Relaxed surfaces of Ta5Ru6Rh (Immm)

Miller indices refer to the conventional cell with roughly a = 4.3 Å, b = 6.9 Å, c = 12.8 Å. A slab's termination, or an adsorbate's site, needn't be the most stable one. Unless it was free, the lattice is the bulk crystal's, which may come from another functional.

A (123) slab (5 Rh, 30 Ru and 25 Ta atoms), relaxed in r2SCAN:
60
Lattice="7.5254 0 0 0.7179 10.9001 0 0 0 24.2926" pbc="T T F"
Ta 5.01 6.7 7.49
Ta 2.475 8.45 7.549
Ru 5.091 4.143 7.633
Ta 7.602 4.883 7.631
Ru 7.35 2.287 7.704
Ta 7.517 10.406 7.667
Ru 1.951 0.144 7.772
Rh 4.699 1.322 7.782
Ru 2.501 5.762 7.83
Ru 7.581 7.559 7.838
Ru 5.081 9.282 7.767
Ta 2.606 3.006 7.88
Ta 5.694 2.906 9.716
Ru 6.186 5.713 9.749
Ru 3.867 7.535 9.702
Ta 0.703 1.145 9.753
Ru 1.395 9.317 9.802
Ta 3.919 10.201 9.807
Ru 0.965 3.824 9.906
Ta 6.395 8.342 9.925
Ru 5.758 0.077 10.024
Rh 3.678 4.733 9.989
Ru 3.31 1.898 10.118
Ta 1.411 6.548 10.06
Ru 1.924 0.078 11.994
Ru 7.013 1.876 12.007
Ta 6.987 4.541 11.991
Ta 4.482 6.35 11.981
Ta 2.001 2.691 12.146
Rh 2.36 8.141 12.146
Ru 4.987 9.112 12.089
Ru 7.258 7.171 12.204
Ta 4.54 0.842 12.301
Ru 4.514 3.507 12.286
Ru 2.077 5.305 12.298
Ta 7.763 9.932 12.311
Ru 0.691 3.485 14.175
Ta 3.308 9.734 14.233
Rh 0.324 0.649 14.303
Ru 5.769 5.306 14.268
Ru 3.036 1.559 14.387
Ta 5.85 7.941 14.368
Ta 3.298 4.237 14.54
Ta 0.8 6.082 14.486
Ru 3.324 6.966 14.49
Ru 6.058 10.57 14.544
Ta 5.832 2.477 14.576
Ru 0.852 8.748 14.59
Ta 1.396 2.377 16.413
Rh 6.827 4.06 16.511
Ru 2.05 5.238 16.521
Ru 7.163 7 16.526
Ru 4.663 8.724 16.454
Ru 2.218 10.521 16.463
Ru 4.177 3.095 16.588
Ta 4.727 5.877 16.625
Ta 3.925 0.499 16.662
Ru 6.436 1.24 16.66
Ta 2.244 7.832 16.744
Ta 7.234 9.583 16.803

A (112) slab (8 Rh, 48 Ru and 40 Ta atoms), relaxed in r2SCAN:
96
Lattice="8.0664 0 0 -3.5819 14.6184 0 0 0 27.4647" pbc="T T F"
Rh 3.485 8.422 7.734
Ru 4.976 5.873 7.879
Ru 3.189 13.094 7.881
Ru -0.136 1.285 8.336
Ta 6.214 3.501 8.349
Ru -1.876 8.616 8.33
Ta 4.379 10.719 8.299
Ta -0.692 6.329 8.526
Ta -2.518 13.562 8.555
Ta 0.528 9.159 8.783
Ta 2.207 1.857 8.863
Ru 0.7 4.11 8.944
Ru -1.081 11.389 8.94
Ta 3.283 4.7 9.308
Ru 1.718 6.89 9.393
Ta 1.476 12.006 9.359
Ru -0.098 14.187 9.43
Ta 6.22 0.208 9.887
Ru 4.588 2.358 9.878
Ta 4.466 7.53 9.909
Ru 2.784 9.675 9.985
Ru 5.881 5.025 10.382
Ru 4.057 12.324 10.43
Rh 7.36 2.587 10.663
Rh 5.611 9.917 10.705
Ru 0.868 0.368 10.786
Ru -0.878 7.683 10.771
Ru 2.028 2.998 11.221
Ru 0.239 10.292 11.198
Ta 0.456 5.164 11.298
Ta -1.346 12.462 11.291
Ta 3.331 0.706 11.673
Ta 1.558 8.015 11.683
Ru 3.163 5.831 11.772
Ru 1.36 13.168 11.783
Ta 4.404 3.596 12.145
Ta 2.572 10.936 12.208
Ru 5.791 1.31 12.514
Ru 4.007 8.636 12.522
Ta 5.606 6.488 12.583
Ta 3.818 13.787 12.595
Ru 6.848 4.055 13.017
Ru 5.046 11.368 13.043
Ta 0.457 2.021 13.094
Ta -1.334 9.343 13.098
Ru 0.013 6.825 13.502
Ru -1.776 14.122 13.51
Rh 1.56 4.469 13.724
Rh -0.206 11.774 13.74
Ru 3.13 2.12 13.955
Ru 1.341 9.417 13.962
Ru 4.374 4.875 14.421
Ta 2.688 6.899 14.366
Ru 2.572 12.188 14.448
Ta 0.897 14.221 14.371
Ta 5.603 2.456 14.87
Ru 5.413 7.607 14.943
Ta 3.814 9.754 14.882
Ru 7.211 0.314 14.951
Ta -1.218 5.307 15.257
Ta -3.05 12.646 15.319
Ru -0.006 3.075 15.681
Ru -1.809 10.411 15.693
Ta 1.605 0.918 15.791
Ta -0.204 8.227 15.782
Ta 2.7 3.78 16.174
Ta 0.898 11.079 16.167
Ru -0.674 13.244 16.244
Ru 1.115 5.95 16.267
Ru 4.068 1.256 16.679
Ru 2.232 8.559 16.694
Rh 3.81 6.325 16.76
Rh 2.06 13.656 16.801
Ru 5.364 3.919 17.034
Ru 3.539 11.217 17.082
Ru -1.43 6.567 17.48
Ta 6.782 1.416 17.578
Ta 4.955 8.712 17.555
Ru -3.234 13.885 17.587
Ru 1.452 2.056 18.035
Ta -0.122 4.237 18.105
Ru -0.364 9.352 18.071
Ta -1.929 11.543 18.156
Ru 2.435 4.854 18.525
Ru 0.654 12.133 18.521
Ta -0.853 14.386 18.601
Ta 0.826 7.084 18.682
Ta 3.872 2.681 18.91
Ta 2.046 9.914 18.939
Ru 5.072 0.339 19.129
Ru 3.23 7.626 19.135
Ta 3.206 12.742 19.116
Ta 5.041 5.524 19.166
Ru 6.231 3.148 19.584
Ru 4.445 10.37 19.585
Rh 5.935 7.821 19.731

A (100) slab (5 Rh, 30 Ru and 25 Ta atoms), relaxed in r2SCAN:
60
Lattice="6.8542 0 0 0 12.7068 0 0 0 23.4057" pbc="T T F"
Ta 0 0 7.379
Ta 3.427 4.102 7.387
Ta 3.427 8.605 7.387
Ru 1.942 6.353 7.531
Ru 4.913 6.353 7.531
Rh 3.427 0 7.627
Ru 1.568 2.238 7.58
Ru 5.286 2.238 7.58
Ta 0 4.54 7.594
Ta 0 8.166 7.594
Ru 1.568 10.468 7.58
Ru 5.286 10.468 7.58
Ta 3.427 1.797 9.503
Rh 0 6.353 9.527
Ta 3.427 10.91 9.503
Ru 1.437 0 9.56
Ru 5.417 0 9.56
Ta 0 2.285 9.561
Ru 1.871 4.234 9.603
Ru 4.983 4.234 9.603
Ta 3.427 6.353 9.561
Ru 1.871 8.473 9.603
Ru 4.983 8.473 9.603
Ta 0 10.422 9.561
Ta 0 0 11.703
Rh 3.427 0 11.703
Ru 1.608 2.125 11.703
Ru 5.247 2.125 11.703
Ta 3.427 4.043 11.703
Ta 0 4.557 11.703
Ru 1.912 6.353 11.703
Ru 4.942 6.353 11.703
Ta 0 8.15 11.703
Ta 3.427 8.663 11.703
Ru 1.608 10.582 11.703
Ru 5.247 10.582 11.703
Ru 1.437 0 13.846
Ru 5.417 0 13.846
Ta 0 2.285 13.844
Ru 1.871 4.234 13.803
Ru 4.983 4.234 13.803
Ta 3.427 6.353 13.844
Ru 1.871 8.473 13.803
Ru 4.983 8.473 13.803
Ta 0 10.422 13.844
Ta 3.427 1.797 13.903
Rh 0 6.353 13.879
Ta 3.427 10.91 13.903
Rh 3.427 0 15.779
Ru 1.568 2.238 15.826
Ru 5.286 2.238 15.826
Ta 0 4.54 15.812
Ta 0 8.166 15.812
Ru 1.568 10.468 15.826
Ru 5.286 10.468 15.826
Ru 1.942 6.353 15.874
Ru 4.913 6.353 15.874
Ta 0 0 16.026
Ta 3.427 4.102 16.019
Ta 3.427 8.605 16.019

A (011) slab (4 Rh, 24 Ru and 20 Ta atoms), relaxed in r2SCAN:
48
Lattice="7.5254 0 0 -2.4034 8.1591 0 0 0 26.965" pbc="T T F"
Rh 1.689 0.56 7.851
Ru 4.596 1.371 8.172
Ru 3.385 5.429 8.284
Ta -0.372 1.93 8.583
Ta -1.759 6.301 8.557
Ru 1.883 3.009 9.13
Ru 0.659 6.703 9.227
Ta 4.577 3.545 9.367
Ta 3.176 7.619 9.409
Ta 3.031 0.948 10.148
Ru -0.594 4.242 10.105
Ru 0.475 0.097 10.214
Ta 2.067 5.039 10.593
Ru 5.658 1.672 10.93
Ru 4.557 5.736 10.97
Ta 0.68 2.427 11.507
Ta -0.505 6.485 11.581
Ru 3.289 3.072 11.78
Ru 2.016 7.372 11.785
Ta 5.634 3.856 12.627
Ta 4.412 7.957 12.666
Ru 2.084 0.62 12.832
Ru 0.818 4.677 12.921
Rh 4.719 1.39 13.509
Rh 3.443 5.448 13.456
Ru -0.182 2.161 14.044
Ru -1.447 6.218 14.133
Ta 2.529 2.982 14.338
Ta 1.347 7.04 14.299
Ru 4.874 3.766 15.185
Ru 3.743 7.625 15.18
Ta 1.142 0.353 15.384
Ta -0.043 4.41 15.458
Ru 3.605 1.102 15.995
Ru 2.504 5.166 16.035
Ta 6.095 1.799 16.372
Ta 5.131 5.89 16.817
Ru 0.161 6.741 16.751
Ru 1.231 2.596 16.86
Ta 3.586 3.293 17.598
Ta 2.583 7.378 17.556
Ru -0.022 0.135 17.738
Ru 6.279 3.829 17.835
Ta 2.396 0.537 18.408
Ta 1.009 4.908 18.382
Ru 4.777 1.409 18.681
Ru 3.567 5.467 18.793
Rh -1.052 6.278 19.114
